Relaxed surfaces of NiP3 (Im-3)

Miller indices refer to the conventional cell with roughly a = 7.8 Å. A slab's termination, or an adsorbate's site, needn't be the most stable one. Unless it was free, the lattice is the bulk crystal's, which may come from another functional.

A (100) slab (12 Ni and 36 P atoms), relaxed in r2SCAN with the first 16 atoms held:
48
Lattice="7.7958 0 0 0 7.7958 0 0 0 24.5626" pbc="T T F"
P 1.111 0 10.901
P 6.685 0 10.901
P 3.898 1.124 10.888
P 3.898 6.672 10.888
Ni 1.949 1.949 11.726
Ni 5.847 1.949 11.726
Ni 1.949 5.847 11.726
Ni 5.847 5.847 11.726
P 0 2.774 12.564
P 2.787 3.898 12.551
P 5.009 3.898 12.551
P 0 5.022 12.564
P 2.774 1.111 13.675
P 5.022 1.111 13.675
P 2.774 6.685 13.675
P 5.022 6.685 13.675
P 0 2.811 7.132
P 0 4.985 7.132
P 2.845 3.898 7.42
P 4.951 3.898 7.42
Ni 1.916 2.011 8.012
Ni 5.88 2.011 8.012
Ni 1.916 5.785 8.012
Ni 5.88 5.785 8.012
P 1.126 0 8.581
P 6.67 0 8.581
P 3.898 1.149 8.558
P 3.898 6.646 8.558
P 1.121 2.785 9.859
P 6.675 2.785 9.859
P 1.121 5.011 9.859
P 6.675 5.011 9.859
P 0 2.776 14.826
P 2.792 3.898 14.809
P 5.003 3.898 14.809
P 0 5.02 14.826
Ni 1.94 1.952 15.563
Ni 5.856 1.952 15.563
Ni 1.94 5.843 15.563
Ni 5.856 5.843 15.563
P 1.027 0 16.026
P 6.769 0 16.026
P 3.898 1.072 16.457
P 3.898 6.724 16.457
P 1.116 2.796 17.569
P 6.68 2.796 17.569
P 1.116 4.999 17.569
P 6.68 4.999 17.569

A (110) slab (16 Ni and 48 P atoms), relaxed in r2SCAN with the first 26 atoms held:
64
Lattice="6.7514 0 0 -2.2505 12.7305 0 0 0 24.615" pbc="T T F"
P 5.791 2.718 10.541
P 4.493 4.554 10.541
P 1.291 9.084 10.541
P -0.008 10.919 10.541
Ni 3.376 0 11.327
Ni 1.125 3.183 11.327
Ni -1.125 6.365 11.327
Ni 3.376 9.548 11.327
P 4.508 1.811 12.112
P 3.21 3.647 12.112
P 0.008 8.176 12.112
P -1.291 10.012 12.112
P 0.008 4.779 12.502
P 2.258 11.145 12.502
P 2.243 0.225 13.288
P 0.96 2.04 13.288
P 4.493 6.59 13.288
P 3.21 8.405 13.288
Ni 5.626 1.591 14.083
P 5.461 3.861 14.092
Ni 3.376 4.774 14.083
P 1.291 5.686 14.074
Ni 1.125 7.957 14.083
P 0.96 10.227 14.092
Ni -1.125 11.139 14.083
P 3.541 12.052 14.074
P 2.28 1.214 7.02
P 4.157 8.121 7.024
P 2.464 9.468 7.68
P 0.745 11.893 7.677
P -0.113 3.343 7.778
P 5.372 5.135 7.782
P 3.496 2.446 8.476
P -0.998 8.866 8.458
P 0.807 0.58 8.567
P 3.062 6.932 8.56
Ni 5.571 1.609 8.696
Ni 3.371 4.692 8.682
Ni 1.088 7.957 8.682
Ni -1.131 11.123 8.696
P 1.277 4.308 9.275
P -0.007 6.136 9.266
P 3.532 10.668 9.264
P 2.228 12.497 9.27
P 4.459 7.922 10.138
P 2.192 1.553 10.159
P 3.56 1.171 14.859
P 2.29 2.962 14.862
P -0.942 7.536 14.861
P 4.543 9.332 14.859
P -0.032 4.749 15.712
P 2.218 11.117 15.716
P -0.081 1.327 16.197
P 3.476 5.845 16.197
P 2.169 7.694 16.199
P -1.024 12.21 16.199
Ni 1.065 3.184 16.624
Ni 5.609 6.306 16.622
Ni 3.318 9.549 16.621
Ni 1.108 12.675 16.622
P 5.278 0.323 17.601
P 2.067 4.867 17.598
P 0.778 6.685 17.597
P 4.312 11.232 17.6

A (310) slab (20 Ni and 60 P atoms), relaxed in r2SCAN with the first 32 atoms held:
80
Lattice="7.7958 0 0 -3.8979 12.3263 0 0 0 26.8403" pbc="T T F"
Ni -1.949 8.628 11.043
Ni 1.949 8.628 11.043
P 3.898 11.792 11.229
P 0 7.573 11.561
P 2.787 5.097 11.921
P 5.009 5.097 11.921
P 1.124 2.114 12.097
P 6.672 2.114 12.097
Ni 1.949 0 12.276
Ni 5.847 0 12.276
P -1.124 10.212 12.455
P 1.124 10.212 12.455
P 2.787 7.23 12.631
P 5.009 7.23 12.631
P 0 4.754 12.991
P 3.898 0.534 13.323
Ni 1.949 3.698 13.509
Ni 5.847 3.698 13.509
P 0 6.862 13.694
P 3.898 2.642 14.026
P 1.111 0.166 14.386
P 6.685 0.166 14.386
P -1.124 9.51 14.563
P 1.124 9.51 14.563
Ni -1.949 7.396 14.741
Ni 1.949 7.396 14.741
P 2.774 5.282 14.92
P 5.022 5.282 14.92
P 1.111 2.299 15.097
P 6.685 2.299 15.097
P 0 12.149 15.456
P 3.898 7.93 15.789
P 1.088 2.49 7.103
P 6.707 2.49 7.103
P -1.098 4.668 7.673
P 1.098 4.668 7.673
P 3.898 2.076 8.548
P 3.898 10.275 8.455
Ni 1.889 1.229 8.753
Ni 5.907 1.229 8.753
P 0 0.064 9.047
P 3.898 4.029 9.223
P -1.177 10 9.356
P 1.177 10 9.356
P 2.825 7.03 9.605
P 4.971 7.03 9.605
Ni 1.957 4.903 9.86
Ni 5.839 4.903 9.86
P 1.108 2.855 9.982
P 6.688 2.855 9.982
P -1.111 12.08 10.14
P 1.111 12.08 10.14
P 3.898 9.652 10.553
P 0 5.465 10.831
Ni -1.952 11.126 15.957
Ni 1.952 11.126 15.957
P 3.898 1.922 16.247
P 3.898 10.063 16.498
P -1.118 7.602 16.794
P 1.118 7.602 16.794
Ni 1.905 2.475 17.091
Ni 5.89 2.475 17.091
P 2.753 4.54 17.138
P 5.043 4.54 17.138
P 1.154 0.376 17.523
P 6.642 0.376 17.523
P -1.12 9.74 17.51
P 1.12 9.74 17.51
P 0 3.164 17.947
P 3.898 7.168 17.959
Ni -1.886 6.24 18.29
Ni 1.886 6.24 18.29
P 0 5.161 18.584
P 3.898 9.318 18.664
Ni -1.971 9.774 19.461
Ni 1.971 9.774 19.461
P -2.793 11.817 19.551
P 2.793 11.817 19.551
P -1.064 7.784 19.723
P 1.064 7.784 19.723

A (301) slab (20 Ni and 60 P atoms), relaxed in r2SCAN:
80
Lattice="7.7958 0 0 3.8979 12.3263 0 0 0 26.3063" pbc="T T F"
P 6.633 8.656 7.764
P 8.889 8.66 7.775
P 7.937 0.644 7.877
P 3.867 4.808 7.898
P 4.943 1.795 8.096
Ni 5.792 3.771 8.338
P 2.792 1.684 8.384
Ni 1.984 3.752 8.425
P 6.754 5.697 8.362
P 3.886 6.907 8.366
P 8.808 5.649 8.492
P 6.567 10.763 8.483
P 7.793 2.762 8.612
P 8.733 10.649 8.621
Ni 5.964 0.102 8.807
Ni 5.844 7.353 9.509
Ni 9.738 7.351 9.529
P 3.983 12.277 9.946
P 5.035 3.83 10.378
P 2.793 3.869 10.419
P 2.8 0.867 10.474
P 7.781 7.91 10.487
P 5.015 0.775 10.645
Ni 5.815 11.073 10.651
P 7.814 2.065 10.808
P 5.002 8.978 10.807
P 10.58 8.968 10.834
Ni 9.709 11.001 10.801
P 2.8 5.996 11.095
P 5.041 5.969 11.071
P 7.754 10.074 11.157
Ni 5.866 2.442 11.949
Ni 1.957 2.464 11.952
P 7.801 7.215 12.599
P 5.052 11.29 12.793
P 10.6 11.282 12.801
P 3.897 2.966 13.008
P 2.798 8.271 12.985
P 5.017 8.273 12.964
Ni 5.858 6.157 13.147
Ni 1.96 6.169 13.159
P 6.696 4.056 13.321
P 8.915 4.054 13.342
P 7.795 9.361 13.299
P 1.154 1.036 13.513
P 6.702 1.044 13.505
P 3.903 5.111 13.707
Ni 5.855 9.862 14.354
Ni 9.764 9.884 14.358
P 3.856 2.253 15.149
P 6.698 6.33 15.211
P 8.939 6.357 15.235
Ni 5.811 1.325 15.506
P 1.104 3.349 15.499
P 6.682 3.358 15.472
P 3.916 10.261 15.498
Ni 1.917 1.253 15.656
P 8.912 11.552 15.661
P 3.884 4.416 15.819
P 6.698 11.459 15.832
P 6.691 8.458 15.887
P 8.933 8.496 15.928
P 0.085 0.05 16.361
Ni 1.946 4.973 16.797
Ni 5.84 4.975 16.778
Ni 9.862 12.224 17.5
P 4.835 1.677 17.685
P 3.895 9.564 17.694
P 2.669 1.563 17.823
P 4.91 6.677 17.815
P 7.784 5.419 17.941
P 2.856 6.629 17.945
Ni 5.882 8.575 17.881
P 6.69 10.643 17.922
Ni 9.69 8.555 17.969
P 8.841 10.531 18.21
P 7.765 7.518 18.408
P 4.039 11.682 18.429
P 2.735 3.67 18.543
P 4.991 3.666 18.531

A (100) slab (24 Ni and 72 P atoms), relaxed in r2SCAN:
96
Lattice="7.7958 0 0 0 15.5916 0 0 0 25.6737" pbc="T T F"
P 1.101 10.592 6.986
P 6.695 10.592 6.986
P 1.102 12.821 7.001
P 6.694 12.821 7.001
P 2.824 0.048 8.162
P 4.972 0.048 8.162
P 2.82 7.748 8.165
P 4.976 7.748 8.165
P 3.898 2.846 8.612
P 3.898 4.933 8.554
P 3.898 10.674 8.564
P 3.898 12.728 8.598
Ni 1.956 9.743 8.999
Ni 5.84 9.743 8.999
Ni 1.954 13.651 9.017
Ni 5.842 13.651 9.017
Ni 2.009 1.906 9.129
Ni 5.786 1.906 9.129
Ni 2.011 5.881 9.097
Ni 5.785 5.881 9.097
P 1.144 3.896 9.589
P 6.651 3.896 9.589
P 0 1.134 9.696
P 0 6.654 9.66
P 0 8.889 9.722
P 1.127 11.694 9.707
P 6.668 11.694 9.707
P 0 14.495 9.749
P 2.788 6.709 10.935
P 5.008 6.709 10.935
P 2.782 8.949 10.928
P 5.014 8.949 10.928
P 2.795 1.076 10.975
P 5.001 1.076 10.975
P 2.791 14.441 10.961
P 5.005 14.441 10.961
P 1.138 3.898 11.889
P 6.658 3.898 11.889
P 0 1.143 11.995
P 0 6.644 11.96
P 0 8.888 11.993
P 1.122 11.693 11.965
P 6.673 11.693 11.965
P 0 14.495 12.023
Ni 1.949 1.949 12.837
Ni 5.847 1.949 12.837
Ni 1.959 5.859 12.826
Ni 5.837 5.859 12.826
Ni 1.949 9.745 12.837
Ni 5.847 9.745 12.837
Ni 1.939 13.63 12.848
Ni 5.857 13.63 12.848
P 3.898 2.755 13.679
P 3.898 4.994 13.651
P 2.775 7.797 13.709
P 5.02 7.797 13.709
P 3.898 10.601 13.681
P 3.898 12.845 13.714
P 2.76 0 13.785
P 5.036 0 13.785
P 1.103 2.822 14.698
P 6.693 2.822 14.698
P 1.107 5.048 14.713
P 6.688 5.048 14.713
P 1.116 10.54 14.746
P 6.68 10.54 14.746
P 1.11 12.78 14.738
P 6.686 12.78 14.738
P 3.898 4.995 15.924
P 3.898 2.764 15.977
P 2.77 7.795 15.967
P 5.025 7.795 15.967
P 3.898 10.6 15.951
P 3.898 12.836 16.014
P 2.753 0.002 16.085
P 5.042 0.002 16.085
Ni 1.889 1.992 16.545
Ni 5.907 1.992 16.545
Ni 1.887 13.609 16.577
Ni 5.909 13.609 16.577
Ni 1.944 5.839 16.656
Ni 5.852 5.839 16.656
Ni 1.942 9.747 16.675
Ni 5.853 9.747 16.675
P 0 1.052 17.062
P 0 6.762 17.076
P 0 8.815 17.11
P 0 14.556 17.119
P 1.074 3.85 17.512
P 6.721 3.85 17.512
P 1.078 11.741 17.509
P 6.718 11.741 17.509
P 2.796 6.668 18.673
P 5 6.668 18.673
P 2.797 8.898 18.688
P 4.999 8.898 18.688
